Relaxed crystal structures

GaAlN2 (Pmn21), relaxed in HSE06:
{"group": "Pmn2_1", "cell": {"a": 3.133, "b": 6.266, "c": 4.43}, "sites": [["Ga", "2a", 0, 0.1279, 0], ["Al", "2a", 0, 0.6221, 0.0004], ["N", "2a", 0, 0.8692, 0.7585], ["N", "2a", 0, 0.3815, 0.7419]]}

Ga3AlN4 (Pmm2), relaxed in HSE06:
{"group": "Pmm2", "cell": {"a": 6.315, "b": 3.158, "c": 4.461}, "sites": [["Al", "1a", 0, 0, 0], ["Ga", "1c", 0.5, 0, -0.0006], ["Ga", "2f", 0.2471, 0.5, 0.4997], ["N", "1b", 0, 0.5, 0.2362], ["N", "1d", 0.5, 0.5, 0.2527], ["N", "2e", 0.2439, 0, 0.7549]]}
